Relaxed crystal structures

MoSiO5 (I4mm), relaxed in r2SCAN+rVV10:
{"group": "I4mm", "cell": {"a": 4.894, "c": 8.484}, "sites": [["Mo", "2a", 0, 0, 0], ["Si", "2a", 0, 0, 0.4079], ["O", "2a", 0, 0, 0.21], ["O", "8c", 0.2405, 0.2405, 0.4512]]}

MoSiO5 (Pnma), relaxed in r2SCAN+rVV10:
{"group": "Pnma", "cell": {"a": 7.714, "b": 6.383, "c": 7.263}, "sites": [["Mo", "4c", 0.1666, 0.25, 0.2399], ["Si", "4c", 0.8827, 0.25, 0.8748], ["O", "4c", 0.7109, 0.25, 0.0073], ["O", "4c", 0.0538, 0.25, 1.0039], ["O", "8d", 0.8768, 0.0425, 0.7483], ["O", "4c", 0.3752, 0.25, 0.1659]]}

MoSiO5 (P4/mnc), relaxed in r2SCAN+rVV10:
{"group": "P4/mnc", "cell": {"a": 7.788, "c": 12.634}, "sites": [["Mo", "8g", 0.2219, 0.7219, 0.25], ["Si", "8h", 0.1932, 0.2117, 0], ["O", "8h", 0.2403, 0.0106, 0], ["O", "16i", 0.2733, 0.2955, 0.1066], ["O", "16i", 0.2539, 0.0042, 0.2292]]}

MoSiO5 (P21), relaxed in r2SCAN+rVV10:
{"group": "P2_1", "cell": {"a": 5.397, "b": 5.15, "c": 32.2, "beta": 92.14}, "sites": [["Si", "2a", 0.3373, 0.2896, 0.0049], ["Si", "2a", 0.0147, 1.0048, 0.0652], ["Si", "2a", 0.6826, 0.26, 0.1289], ["Si", "2a", 0.3502, 0.766, 0.1354], ["Si", "2a", 0.0484, 0.4647, 0.1976], ["Mo", "2a", 0.7725, 0.7565, 0.2773], ["Mo", "2a", 0.2957, 0.2572, 0.2841], ["Mo", "2a", 0.7565, 0.5899, 0.3871], ["Mo", "2a", 0.2786, 0.0897, 0.3933], ["Mo", "2a", 0.74, 0.7448, 0.4969], ["O", "2a", 0.4851, 0.5606, 0.0116], ["O", "2a", 0.8914, 0.8312, 0.0283], ["O", "2a", 0.2242, 0.1993, 0.0483], ["O", "2a", 0.799, 0.1771, 0.0853], ["O", "2a", 0.1456, 0.807, 0.098], ["O", "2a", 0.5377, 0.5333, 0.1237], ["O", "2a", 0.4994, 0.0333, 0.1438], ["O", "2a", 0.91, 0.2859, 0.1629], ["O", "2a", 0.2046, 0.693, 0.1766], ["O", "2a", 0.8392, 0.5928, 0.2265], ["O", "2a", 0.2423, 0.2925, 0.2258], ["O", "2a", 0.9723, 0.016, 0.2727], ["O", "2a", 0.1063, 0.5141, 0.2959], ["O", "2a", 0.486, 0.8967, 0.2653], ["O", "2a", 0.5921, 0.3923, 0.2893], ["O", "2a", 0.7664, 0.7683, 0.336], ["O", "2a", 0.283, 0.0721, 0.3346], ["O", "2a", 0.0766, 0.8342, 0.4013], ["O", "2a", 0.955, 0.3347, 0.3776], ["O", "2a", 0.5682, -0.0503, 0.4029], ["O", "2a", 0.4646, 0.4508, 0.3791], ["O", "2a", 0.7659, 0.5673, 0.446], ["O", "2a", 0.2513, 0.2659, 0.4442], ["O", "2a", 0.9379, 0.0015, 0.4879], ["O", "2a", 0.4483, 0.8832, 0.4883]]}

MoSiO5 (Cc), relaxed in r2SCAN+rVV10:
{"group": "Ia", "cell": {"a": 12.541, "b": 5.487, "c": 5.247, "beta": 91.23}, "sites": [["Mo", "4a", 0, 0.0091, 0.827], ["Si", "4a", 0.2503, 0.0944, 0.9619], ["O", "4a", 0.2503, 0.1853, 0.255], ["O", "4a", 0.1444, 0.9303, 0.9043], ["O", "4a", 0.3564, 0.933, 0.9157], ["O", "4a", 0.0216, 0.2867, 0.6808], ["O", "4a", 0.9782, 0.8103, 0.5755]]}

MoSiO5 (P21), relaxed in r2SCAN+rVV10:
{"group": "P2_1", "cell": {"a": 5.421, "b": 5.237, "c": 25.558, "beta": 90.35}, "sites": [["Si", "2a", 0.3452, 0.362, 0.0052], ["Si", "2a", 0.0106, 0.0827, 0.0828], ["Si", "2a", 0.648, 0.2889, 0.1633], ["Si", "2a", 0.3179, 0.79, 0.1648], ["Mo", "2a", 0.7325, 0.3842, 0.2895], ["Mo", "2a", 0.2488, 0.8824, 0.29], ["Mo", "2a", 0.7372, 0.1795, 0.4294], ["Mo", "2a", 0.2549, 0.6802, 0.4301], ["O", "2a", 0.4961, 0.6235, 0.018], ["O", "2a", 0.8649, 0.9356, 0.0368], ["O", "2a", 0.2272, 0.2583, 0.0589], ["O", "2a", 0.8358, 0.2793, 0.1145], ["O", "2a", 0.1223, 0.8577, 0.1192], ["O", "2a", 0.4459, 0.5145, 0.1559], ["O", "2a", 0.5247, 0.0101, 0.1659], ["O", "2a", 0.8013, 0.3372, 0.2174], ["O", "2a", 0.1695, 0.7993, 0.2199], ["O", "2a", 0.9224, 0.6422, 0.3017], ["O", "2a", 0.0537, 0.1416, 0.2981], ["O", "2a", 0.4442, 0.523, 0.2813], ["O", "2a", 0.532, 1.0256, 0.2784], ["O", "2a", 0.6849, 0.2775, 0.3596], ["O", "2a", 0.3026, 0.7915, 0.3602], ["O", "2a", 0.067, 0.4195, 0.418], ["O", "2a", 0.9248, 0.918, 0.4188], ["O", "2a", 0.5416, 0.5408, 0.4407], ["O", "2a", 0.4526, 0.0413, 0.4418], ["O", "2a", 0.8305, 0.2428, 0.5]]}

MoSiO5 (P21), relaxed in r2SCAN+rVV10:
{"group": "P2_1", "cell": {"a": 5.482, "b": 4.974, "c": 7.027, "beta": 88.8}, "sites": [["Mo", "2a", 0.2613, 0.3, 0.4769], ["Si", "2a", -0.0059, -0.0244, 0.1281], ["O", "2a", 0.9098, 0.2246, -0.0025], ["O", "2a", 0.2152, 0.0786, 0.2622], ["O", "2a", 0.7607, 0.8865, 0.2607], ["O", "2a", 0.5384, 0.4545, 0.4195], ["O", "2a", 1.0445, 0.5382, 0.4197]]}

MoSiO5 (P21/c), relaxed in r2SCAN+rVV10:
{"group": "P2_1/c", "cell": {"a": 5.37, "b": 5.188, "c": 26.309, "beta": 91.59}, "sites": [["Mo", "4e", 0.1625, 0.2247, 0.0653], ["Mo", "4e", 0.3352, 0.2476, 0.9302], ["Si", "4e", 0.0045, 0.5165, 0.1691], ["Si", "4e", 0.3315, 0.6929, 0.7448], ["O", "4e", 0.0315, 0.5808, 0.572], ["O", "4e", 0.0921, 0.5886, 0.9513], ["O", "4e", 0.12, 0.6485, 0.7864], ["O", "4e", 0.1653, 0.177, 0.6345], ["O", "4e", 0.1875, 0.7383, 0.1916], ["O", "4e", 0.2202, 0.1433, 0.3653], ["O", "4e", 0.2892, 0.1769, 0.9991], ["O", "4e", 0.4128, 0.5458, 0.062], ["O", "4e", 0.4791, 0.5382, 0.4133], ["O", "4e", 0.494, 0.0661, 0.2379]]}
